Relaxed surfaces of Sc6Ga2N (Fm-3m)

Miller indices refer to the conventional cell with roughly a = 8.8 Å. A slab's termination, or an adsorbate's site, needn't be the most stable one. Unless it was free, the lattice is the bulk crystal's, which may come from another functional.

A (111) slab (6 Ga, 3 N and 18 Sc atoms, net moment 7.1 μB), relaxed in r2SCAN:
27
Lattice="6.2063 0 0 -3.1031 5.3748 0 0 0 27.5685" pbc="T T F"
Sc 0 1.766 7.433
Sc -1.573 4.492 7.433
Sc 1.573 4.492 7.433
Ga 3.103 1.792 7.584
N 0 0 8.703
Ga 0 3.583 9.947
Sc 1.536 0.887 9.951
Sc 4.67 0.887 9.951
Sc 3.103 3.601 9.951
Ga 0 0 12.518
Sc -1.529 2.7 12.534
Sc 1.529 2.7 12.534
Sc 0 5.349 12.534
N 0 3.583 13.784
Sc 0 1.817 15.034
Sc -1.529 4.466 15.034
Sc 1.529 4.466 15.034
Ga 3.103 1.792 15.05
Sc 1.567 0.905 17.618
Sc 4.639 0.905 17.618
Ga 0 3.583 17.621
Sc 3.103 3.565 17.618
N 3.103 1.792 18.865
Ga 0 0 19.985
Sc 3.103 0.025 20.135
Sc 1.573 2.675 20.135
Sc 4.633 2.675 20.135

A (100) slab (6 Ga, 3 N and 18 Sc atoms, net moment 7 μB), relaxed in r2SCAN with the first 9 atoms held:
27
Lattice="6.2063 0 0 0 6.2063 0 0 0 25.9016" pbc="T T F"
Sc 3.103 3.103 11.839
Sc 0 0 11.899
Ga 3.103 0 11.869
Ga 0 3.103 11.869
N 0 0 14.063
Sc 1.53 1.53 14.063
Sc 4.676 1.53 14.063
Sc 1.53 4.676 14.063
Sc 4.676 4.676 14.063
Sc 0 0 7.301
Sc 3.103 3.103 7.458
Ga 3.103 0 7.72
Ga 0 3.103 7.72
Sc 1.566 1.566 9.611
Sc 4.641 1.566 9.611
Sc 1.566 4.641 9.611
Sc 4.641 4.641 9.611
N 3.103 3.103 9.652
Sc 0 0 16.24
Sc 3.103 3.103 16.249
Ga 3.103 0 16.305
Ga 0 3.103 16.305
Sc 1.586 1.586 18.414
Sc 4.62 1.586 18.414
Sc 1.586 4.62 18.414
Sc 4.62 4.62 18.414
N 3.103 3.103 18.489

A (110) slab (8 Ga, 4 N and 24 Sc atoms, net moment 10.5 μB), relaxed in r2SCAN:
36
Lattice="6.2063 0 0 0 8.777 0 0 0 27.3555" pbc="T T F"
Sc 5.235 0 7.785
Sc 4.914 4.389 7.811
Sc 3.036 2.214 8.916
Sc 3.036 6.563 8.916
N 3.179 4.389 8.977
Ga 5.994 2.203 9.276
Ga 5.994 6.574 9.276
Sc 1.363 4.389 10.209
Sc 1.275 0 10.328
Sc 4.489 0 10.786
Sc 4.431 4.389 10.755
N 0.003 0 12.147
Ga 3.068 2.195 12.068
Ga 3.068 6.582 12.068
Sc 0.032 2.193 12.21
Sc 0.032 6.584 12.21
Sc 1.769 0 13.404
Sc 1.828 4.389 13.452
Sc 4.932 0 13.904
Sc 4.873 4.389 13.952
Sc 3.136 2.195 15.146
Sc 3.136 6.582 15.146
N 3.106 4.389 15.209
Ga 6.172 2.193 15.287
Ga 6.172 6.584 15.287
Sc 1.328 0 16.601
Sc 1.386 4.389 16.57
Sc 4.378 4.389 17.027
Sc 4.466 0 17.146
Ga 2.891 2.185 18.079
Ga 2.891 6.592 18.079
N 0.076 0 18.379
Sc 6.139 2.175 18.44
Sc 6.139 6.603 18.44
Sc 1.81 0 19.545
Sc 2.132 4.389 19.571

A (511) slab (14 Ga, 7 N and 42 Sc atoms, net moment 13.1 μB), relaxed in r2SCAN:
63
Lattice="6.2063 0 0 -3.1031 16.1244 0 0 0 25.8794" pbc="T T F"
Sc 0 0.83 7.528
Sc -1.611 8.607 7.547
Sc 1.611 8.607 7.547
Ga 3.103 0.69 7.798
N 3.103 10.091 7.923
Sc 3.103 3.645 8.106
Sc -1.591 11.569 8.275
Sc 1.591 11.569 8.275
Ga 0 3.488 8.567
Sc 0 6.299 9.006
Sc -1.554 14.711 9.064
Sc 1.554 14.711 9.064
Ga 3.103 6.59 9.2
N 0 0.014 9.56
Sc 1.547 1.51 10.009
Sc 4.66 1.51 10.009
Ga 0 9.562 9.956
Sc 3.103 9.594 10.045
Sc 1.57 4.482 10.812
Sc 4.636 4.482 10.812
Sc 0 12.549 10.825
Ga 3.103 12.553 10.775
N 0 5.961 11.177
Sc 1.519 7.436 11.591
Sc 4.687 7.436 11.591
Sc 3.103 15.53 11.644
Ga 0 15.512 11.692
Sc -1.525 10.464 12.541
Sc 1.525 10.464 12.541
Ga 0 2.372 12.558
Sc 3.103 2.385 12.612
N 0 11.944 12.94
Sc 0 5.379 13.268
Ga 3.103 5.391 13.322
Sc -1.525 13.424 13.338
Sc 1.525 13.424 13.338
Ga 0 8.376 14.188
Sc 3.103 8.358 14.235
Sc 1.584 0.327 14.289
Sc 4.623 0.327 14.289
N 3.103 1.803 14.702
Sc 1.533 3.282 15.068
Sc 4.673 3.282 15.068
Sc 0 11.339 15.055
Ga 3.103 11.335 15.104
Sc 3.103 14.294 15.835
Sc 1.556 6.254 15.87
Sc 4.65 6.254 15.87
Ga 0 14.326 15.924
N 3.103 7.75 16.32
Ga 0 1.174 16.68
Sc -1.554 9.177 16.815
Sc 1.554 9.177 16.815
Sc 3.103 1.465 16.873
Ga 3.103 4.276 17.312
Sc -1.591 12.319 17.605
Sc 1.591 12.319 17.605
Sc 0 4.119 17.773
N 3.103 13.797 17.956
Ga 0 7.074 18.081
Sc -1.611 15.281 18.333
Sc 1.611 15.281 18.333
Sc 3.103 6.934 18.351

A (211) slab (12 Ga, 6 N and 36 Sc atoms, net moment 15.7 μB), relaxed in r2SCAN:
54
Lattice="6.2063 0 0 0 15.2022 0 0 0 25.6248" pbc="T T F"
Sc 1.484 3.704 7.562
Sc 4.723 3.704 7.562
Sc 3.103 1.151 8.286
N 0 4.975 8.411
Sc 3.103 9.362 8.362
Ga 0 1.285 8.461
Ga 0 8.78 8.62
Sc 1.528 6.401 9.031
Sc 4.678 6.401 9.031
Sc 1.567 13.908 9.25
Sc 4.64 13.908 9.25
Sc 0 11.244 9.978
Ga 3.103 3.786 10.115
N 3.103 15.188 10.113
Ga 3.103 11.498 10.238
Sc 0 3.957 10.264
Sc 1.567 1.276 10.943
Sc 4.639 1.276 10.943
Sc 1.545 8.849 11.016
Sc 4.661 8.849 11.016
Sc 3.103 6.224 11.889
N 0 10.143 11.903
Ga 0 13.944 11.884
Sc 3.103 13.997 11.916
Ga 0 6.336 11.952
Sc 1.514 11.445 12.701
Sc 4.692 11.445 12.701
Sc 1.589 3.758 12.924
Sc 4.617 3.758 12.924
Sc 0 1.205 13.709
Ga 3.103 1.258 13.741
N 3.103 5.059 13.722
Ga 3.103 8.866 13.672
Sc 0 8.978 13.736
Sc 1.558 6.353 14.609
Sc 4.648 6.353 14.609
Sc 1.536 13.926 14.682
Sc 4.67 13.926 14.682
Ga 0 3.704 15.387
Sc 3.103 11.245 15.36
N 0 0.014 15.511
Ga 0 11.416 15.51
Sc 3.103 3.958 15.647
Sc 1.536 1.294 16.374
Sc 4.67 1.294 16.374
Sc 1.575 8.802 16.594
Sc 4.631 8.802 16.594
Ga 3.103 6.422 17.005
N 3.103 10.228 17.214
Ga 3.103 13.917 17.164
Sc 0 5.84 17.263
Sc 0 14.051 17.339
Sc 1.62 11.498 18.062
Sc 4.587 11.498 18.062

A (311) slab (8 Ga, 4 N and 24 Sc atoms, net moment 5.6 μB), relaxed in r2SCAN:
36
Lattice="6.2063 0 0 -3.1031 10.292 0 0 0 24.2172" pbc="T T F"
Sc 0 3.314 7.439
Sc -1.481 7.885 7.574
Sc 1.481 7.885 7.574
Ga 3.103 2.778 7.769
N 0 9.286 8.197
Sc 1.574 0.502 8.572
Sc 4.633 0.502 8.572
Sc 3.103 5.406 8.698
Ga 0 5.729 8.944
Sc 1.558 3.252 10.145
Sc 4.648 3.252 10.145
Ga 3.103 8.42 10.081
Sc 0 8.584 10.194
N 3.103 4.691 10.789
Sc -1.592 6.109 11.342
Sc 1.592 6.109 11.342
Sc 0 0.82 11.419
Ga 3.103 0.936 11.463
Ga 0 3.742 12.754
Sc 3.103 3.858 12.799
Sc -1.592 8.861 12.875
Sc 1.592 8.861 12.875
N 3.103 10.279 13.429
Sc 0 6.386 14.023
Sc 1.545 1.426 14.072
Sc 4.661 1.426 14.072
Ga 3.103 6.55 14.136
Ga 0 9.242 15.273
Sc 3.103 9.564 15.519
Sc 1.529 4.176 15.646
Sc 4.677 4.176 15.646
N 0 5.685 16.021
Ga 0 1.9 16.448
Sc -1.481 7.086 16.643
Sc 1.481 7.086 16.643
Sc 3.103 1.364 16.778

A (221) slab (14 Ga, 7 N and 42 Sc atoms, net moment 14.5 μB), relaxed in r2SCAN:
63
Lattice="6.2063 0 0 0 18.6189 0 0 0 26.5622" pbc="T T F"
Sc 1.582 1.587 7.571
Sc 4.625 1.587 7.571
Sc 0 4.102 8.208
Ga 3.103 4.076 8.35
Sc 1.572 6.706 8.937
Sc 4.634 6.706 8.937
N 0 2.066 8.996
Sc 3.103 9.263 9.616
Sc 0 18.563 9.573
Ga 3.103 0.172 9.699
Ga 0 9.253 9.744
Sc 1.532 11.914 10.273
Sc 4.674 11.914 10.273
Sc 1.519 2.584 10.421
Sc 4.687 2.584 10.421
N 3.103 7.223 10.386
Sc 0 14.516 10.875
Ga 0 5.171 11.123
Sc 3.103 5.206 11.157
Ga 3.103 14.429 11.17
N 0 12.469 11.716
Sc 1.556 7.764 11.815
Sc 4.65 7.764 11.815
Sc 1.591 17.074 11.786
Sc 4.615 17.074 11.786
Sc 0 10.406 12.477
Ga 3.103 10.368 12.475
Ga 0 1.005 12.6
Sc 3.103 1.016 12.615
Sc 1.526 12.959 13.152
Sc 4.68 12.959 13.152
N 3.103 17.584 13.281
Sc 1.526 3.591 13.411
Sc 4.68 3.591 13.411
Sc 3.103 15.534 13.948
Ga 0 15.545 13.962
Sc 0 6.144 14.086
Ga 3.103 6.182 14.088
Sc 1.556 8.786 14.747
Sc 4.65 8.786 14.747
N 0 4.081 14.846
Sc 1.591 18.095 14.776
Sc 4.615 18.095 14.776
Ga 3.103 2.121 15.393
Sc 3.103 11.344 15.405
Ga 0 11.379 15.439
Sc 0 2.034 15.687
Sc 1.519 13.966 16.141
Sc 4.687 13.966 16.141
N 3.103 9.327 16.176
Sc 1.532 4.636 16.289
Sc 4.674 4.636 16.289
Ga 0 7.297 16.819
Sc 3.103 7.287 16.946
Ga 3.103 16.378 16.863
Sc 0 16.606 16.989
Sc 1.572 9.844 17.625
Sc 4.634 9.844 17.625
N 0 14.484 17.567
Ga 3.103 12.475 18.213
Sc 0 12.449 18.354
Sc 1.582 14.963 18.991
Sc 4.625 14.963 18.991

A (331) slab (12 Ga, 6 N and 36 Sc atoms, net moment 8.7 μB), relaxed in r2SCAN:
54
Lattice="6.2063 0 0 3.1031 13.5263 0 0 0 27.9465" pbc="T T F"
Sc 1.581 1.107 7.555
Sc 4.625 1.107 7.555
Sc 6.206 3.542 8.453
Ga 3.103 3.493 8.595
N 6.206 1.435 9.023
Sc 1.567 6.054 9.442
Sc 4.639 6.054 9.442
Sc 3.103 12.79 9.376
Ga 6.206 12.989 9.511
Sc 3.103 8.55 10.307
Sc 1.522 1.789 10.496
Sc 4.684 1.789 10.496
Ga 6.206 8.44 10.569
N 3.103 6.437 10.945
Sc 4.708 11.016 11.371
Sc 7.704 11.016 11.371
Sc 3.103 4.33 11.483
Ga 6.206 4.296 11.463
Sc 1.578 6.79 12.423
Sc 4.628 6.79 12.423
Ga 3.103 13.51 12.458
Sc 6.206 13.493 12.477
N 6.206 11.373 12.919
Ga 3.103 9.261 13.427
Sc 6.206 9.272 13.43
Sc 1.539 2.52 13.549
Sc 4.667 2.52 13.549
Sc 4.667 11.719 14.397
Sc 7.745 11.719 14.397
Ga 3.103 4.977 14.52
Sc 6.206 4.966 14.516
N 6.206 2.865 15.028
Ga 3.103 0.728 15.489
Sc 6.206 0.745 15.469
Sc 4.628 7.449 15.523
Sc 7.785 7.449 15.523
Sc 3.103 9.908 16.463
Ga 6.206 9.943 16.483
Sc 1.498 3.222 16.576
Sc 4.708 3.222 16.576
N 3.103 7.801 17.002
Ga 6.206 5.798 17.377
Sc 4.684 12.449 17.451
Sc 7.728 12.449 17.451
Sc 3.103 5.688 17.64
Ga 6.206 1.249 18.435
Sc 4.639 8.184 18.504
Sc 7.773 8.184 18.504
Sc 3.103 1.449 18.571
N 6.206 12.803 18.924
Ga 3.103 10.745 19.352
Sc 6.206 10.697 19.494
Sc 4.625 13.132 20.391
Sc 7.787 13.132 20.391
